Relaxed structures from a DFT study of the reaction SiH3* → SiH* + H2(g) (elimination from an adsorbed fragment; the group's H leaves with one of its own H atoms) at the two atoms of one dimer (Ge-SiH3 and Ge-H) on otherwise H-covered Si(001)-2×1

They can include metastable forms and reference structures, such as a clean host or a free molecule. Learned potentials proposed many of the starting structures, and made any amorphous part.

A slab (Ge2H48Si111), relaxed in r2SCAN+rVV10 with the first 64 atoms held:
161
Lattice="15.3748 0 0 0 15.3748 0 0 0 27.5" pbc="T T F"
H 1.922 0.789 6
H 5.766 0.789 6
H 9.609 0.789 6
H 13.453 0.789 6
H 1.922 3.055 6
H 5.766 3.055 6
H 9.609 3.055 6
H 13.453 3.055 6
H 1.922 4.633 6
H 5.766 4.633 6
H 9.609 4.633 6
H 13.453 4.633 6
H 1.922 6.899 6
H 5.766 6.899 6
H 9.609 6.899 6
H 13.453 6.899 6
H 1.922 8.476 6
H 5.766 8.476 6
H 9.609 8.476 6
H 13.453 8.476 6
H 1.922 10.742 6
H 5.766 10.742 6
H 9.609 10.742 6
H 13.453 10.742 6
H 1.922 12.32 6
H 5.766 12.32 6
H 9.609 12.32 6
H 13.453 12.32 6
H 1.922 14.586 6
H 5.766 14.586 6
H 9.609 14.586 6
H 13.453 14.586 6
Si 1.922 1.922 6.968
Si 5.766 1.922 6.968
Si 9.609 1.922 6.968
Si 13.453 1.922 6.968
Si 1.922 5.766 6.968
Si 5.766 5.766 6.968
Si 9.609 5.766 6.968
Si 13.453 5.766 6.968
Si 1.922 9.609 6.968
Si 5.766 9.609 6.968
Si 9.609 9.609 6.968
Si 13.453 9.609 6.968
Si 1.922 13.453 6.968
Si 5.766 13.453 6.968
Si 9.609 13.453 6.968
Si 13.453 13.453 6.968
Si 0 1.922 8.327
Si 3.844 1.922 8.327
Si 7.687 1.922 8.327
Si 11.531 1.922 8.327
Si 0 5.766 8.327
Si 3.844 5.766 8.327
Si 7.687 5.766 8.327
Si 11.531 5.766 8.327
Si 0 9.609 8.327
Si 3.844 9.609 8.327
Si 7.687 9.609 8.327
Si 11.531 9.609 8.327
Si 0 13.453 8.327
Si 3.844 13.453 8.327
Si 7.687 13.453 8.327
Si 11.531 13.453 8.327
Si 3.877 -0.001 9.684
Si 7.654 0 9.684
Si 11.566 0 9.683
Si 15.342 0 9.683
Si 3.866 3.838 9.673
Si 7.665 3.849 9.694
Si 15.345 3.839 9.674
Si 11.554 3.85 9.696
Si 3.872 7.688 9.682
Si 7.655 7.687 9.686
Si 11.563 7.686 9.689
Si 15.339 7.688 9.683
Si 3.875 11.533 9.679
Si 7.665 11.528 9.69
Si 11.563 11.529 9.688
Si 15.35 11.535 9.676
Si 1.922 -0.001 10.957
Si 9.61 0.006 10.955
Si 1.918 3.839 10.955
Si 9.608 3.877 11.008
Si 1.918 7.686 10.957
Si 9.605 7.688 10.97
Si 1.924 11.532 10.956
Si 9.615 11.52 10.984
Si 13.454 0.001 11.125
Si 5.751 3.819 11.099
Si 13.462 3.83 11.107
Si 5.762 7.684 11.119
Si 13.454 7.686 11.129
Si 5.763 11.538 11.114
Si 13.465 11.544 11.109
Si 5.766 15.371 11.126
Si 1.92 1.919 12.273
Si 9.609 1.925 12.279
Si 1.911 5.761 12.268
Si 1.922 9.61 12.271
Si 9.631 9.582 12.314
Si 1.924 13.452 12.274
Si 9.613 13.459 12.275
Si 9.616 5.821 12.359
Si 5.764 1.916 12.526
Si 13.451 1.921 12.525
Si 5.722 5.734 12.48
Si 13.463 5.74 12.501
Si 5.751 9.618 12.505
Si 13.471 9.632 12.503
Si 5.768 13.45 12.53
Si 13.456 13.455 12.525
Si 0.107 1.92 13.765
Si 3.732 1.919 13.765
Si 7.795 1.917 13.768
Si 11.422 1.933 13.769
Si 7.694 5.701 13.771
Si 0.103 5.76 13.762
Si 3.722 5.756 13.755
Si 11.482 5.769 13.795
Si 0.112 9.611 13.763
Si 3.734 9.611 13.763
Si 7.764 9.647 13.762
Si 11.472 9.64 13.772
Si 0.111 13.452 13.766
Si 3.735 13.452 13.768
Si 7.802 13.454 13.769
Si 11.425 13.468 13.767
Si 0.717 -0.001 14.986
Si 3.125 -0.001 14.987
Si 8.408 0 14.989
Si 10.817 0.012 14.988
Si 0.713 3.841 14.985
Si 3.121 3.839 14.985
Si 8.408 3.824 15.005
Si 10.818 3.85 14.999
Si 0.717 7.684 14.978
Si 3.129 7.683 14.973
Ge 8.228 7.661 14.97
Si 0.719 11.53 14.987
Si 3.127 11.53 14.987
Si 8.42 11.542 14.998
Si 10.829 11.549 14.991
Ge 11.449 7.721 15.183
H 12.775 7.76 15.983
H 3.661 0.001 16.38
H 7.871 -0.001 16.382
H 11.352 0.007 16.381
H 0.177 3.842 16.378
H 3.662 3.848 16.376
H 7.867 3.811 16.395
H 11.343 3.818 16.394
H 0.198 7.685 16.376
H 3.666 7.679 16.366
H 0.183 11.528 16.38
H 3.666 11.527 16.379
H 7.878 11.535 16.388
H 11.363 11.549 16.384
H 0.182 15.373 16.379
H 9.601 6.038 16.816
Si 9.628 7.559 16.812
